Relaxed point defects in TaCu3Te4 (P-43m)

Each is one defect in a periodic cell, named by the atoms that it adds and removes. Nearby atoms may have rearranged, and its site needn't be the most stable one. Unless it was free, the lattice is the bulk crystal's, which may come from another functional.

One interstitial H atom (Cu18HTa6Te24, charge +1), loosely relaxed in r2SCAN+rVV10:
49
Lattice="-5.9004 -5.9004 5.9004 -5.9004 5.9004 5.9004 -5.9004 0 -11.8008" pbc="T T T"
Cu -5.914 -0.097 -8.802
Te -7.437 1.494 -7.429
Ta -11.809 -0.011 -5.884
Cu -8.864 -0.023 -5.887
Ta -5.918 -0.031 -5.86
Cu -2.962 -0.008 -5.861
Cu -11.79 2.941 -5.858
Te -7.459 -1.551 -4.334
Te -10.265 1.509 -4.342
Te -10.402 -4.304 -4.244
Cu -11.787 -0.054 -2.949
Cu -5.922 -0.017 -2.918
Te -13.314 1.502 -1.56
Te -7.451 -4.391 -1.504
Te -16.173 -1.494 -1.473
Te -10.261 -1.538 -1.49
Te -4.387 -1.547 -1.51
Te -7.449 1.517 -1.504
Te -10.265 4.328 -1.482
Cu -11.809 -2.979 0.005
Cu -5.918 -2.96 0.027
Cu -14.735 0.006 0.032
Ta -11.811 -0.025 0.035
Cu -8.859 -0.002 0.041
Ta -5.92 -0.016 0.033
Cu -2.983 -0.022 0.031
Ta -0.064 -0.014 0.036
Cu -11.831 2.923 0.031
Cu -5.906 2.945 0.016
H -14.623 1.153 1.106
Te -10.291 -4.389 1.563
Te -13.337 -1.586 1.566
Te -7.448 -1.543 1.573
Te -10.292 1.509 1.567
Te -4.377 1.526 1.557
Te -7.44 4.352 1.569
Cu -11.822 -0.025 2.98
Cu -5.907 -0.002 2.97
Te -7.467 -4.401 4.384
Te -10.268 -1.537 4.387
Te -4.375 -1.541 4.368
Te -7.426 1.538 4.389
Cu -5.92 -2.952 5.864
Ta -11.813 -0.021 5.931
Cu -8.854 0.006 5.909
Te -7.443 -1.557 7.437
Te -10.274 1.52 7.454
Te -7.461 4.336 7.453
Cu -11.802 0.002 8.868

One interstitial H atom (Cu18HTa6Te24, charge -1), loosely relaxed in r2SCAN+rVV10:
49
Lattice="-5.9004 -5.9004 5.9004 -5.9004 5.9004 5.9004 -5.9004 0 -11.8008" pbc="T T T"
Cu -5.905 0.009 -8.861
Te -7.427 1.54 -7.439
Cu -8.852 0.008 -5.911
Ta -5.907 -0.002 -5.91
Te -10.272 -4.371 -4.386
Te -7.44 -1.525 -4.374
Te -10.275 1.52 -4.376
Cu -5.901 0.009 -2.965
Cu -11.805 0.002 -2.91
Te -10.261 -1.552 -1.576
Te -13.373 1.564 -1.639
Te -10.267 4.377 -1.553
Te -7.432 -4.373 -1.542
Te -4.372 -1.52 -1.549
Te -7.441 1.519 -1.542
Cu -8.856 -5.893 -0.012
Cu -11.808 -2.864 -0.007
Cu -5.905 -2.942 -0.009
Cu -14.754 0.004 -0.017
Cu -8.919 -0.006 -0.029
Ta -5.91 0 -0.009
Cu -2.954 0.008 -0.014
Cu -11.805 2.957 -0.006
Cu -5.905 2.954 -0.014
Ta -11.904 0.1 0.079
H -12.935 1.154 1.097
Te -10.276 -4.36 1.507
Te -7.447 -1.519 1.515
Te -1.539 -1.524 1.522
Te -4.367 1.533 1.519
Te -10.181 1.552 1.549
Te -7.437 4.374 1.522
Te -13.376 -1.605 1.563
Cu -11.797 0.001 2.937
Cu -5.904 0.004 2.935
Te -7.434 -4.368 4.349
Te -10.265 -1.533 4.349
Te -4.37 -1.52 4.353
Te -7.436 1.534 4.352
Cu -5.905 -2.944 5.89
Ta -11.804 -0.004 5.881
Cu -8.852 0.001 5.884
Ta -5.909 -0.001 5.892
Cu -5.901 2.954 5.891
Te -7.435 -1.524 7.426
Te -10.267 1.533 7.412
Cu -11.799 0.003 8.834
Te -10.268 -1.533 10.247
Ta -11.8 -0.003 11.784

One interstitial H atom (Cu18HTa6Te24, atomic moments summing to 0.7 μB), loosely relaxed in r2SCAN+rVV10:
49
Lattice="-5.9004 -5.9004 5.9004 -5.9004 5.9004 5.9004 -5.9004 0 -11.8008" pbc="T T T"
Ta -5.931 0.013 -11.754
Cu -5.953 -0.03 -8.807
Te -7.479 1.504 -7.397
Cu -8.889 -0.03 -5.868
Ta -5.948 -0.031 -5.859
Cu -11.795 2.963 -5.894
Cu -2.989 -0.028 -5.85
Te -10.293 1.514 -4.351
Te -10.369 -4.326 -4.287
Te -7.481 -1.568 -4.343
Te -4.412 1.495 -4.326
Cu -11.82 -0.018 -2.933
Cu -5.957 -0.038 -2.91
Te -13.353 1.578 -1.672
Te -7.484 -4.404 -1.495
Te -4.414 -1.551 -1.496
Te -16.129 -1.472 -1.461
Te -10.339 -1.534 -1.495
Te -7.487 1.502 -1.484
Te -10.297 4.359 -1.506
Cu -11.825 -2.968 0.026
Cu -5.953 -2.971 0.033
Cu -8.946 -0.021 0.041
Ta -5.951 -0.023 0.042
Cu -2.984 -0.017 0.021
Cu -11.86 2.937 -0.021
Cu -5.928 2.933 0.03
Ta -11.958 0.027 0.072
Cu -14.733 0.122 0.134
H -13.394 0.855 0.89
Te -1.559 -1.547 1.545
Te -13.354 -1.69 1.623
Te -7.491 -1.545 1.568
Te -10.34 1.517 1.565
Te -4.397 1.508 1.562
Te -7.442 4.36 1.585
Cu -11.858 -0.052 2.99
Cu -5.941 -0.018 2.973
Te -7.466 -4.387 4.387
Te -10.291 -1.538 4.4
Te -4.403 -1.537 4.382
Te -7.449 1.548 4.378
Cu -5.953 -2.938 5.907
Ta -11.833 -0.017 5.935
Cu -8.873 0.02 5.906
Ta -5.938 -0.001 5.918
Te -7.479 -1.523 7.447
Te -10.29 1.532 7.448
Cu -11.794 0.006 8.888
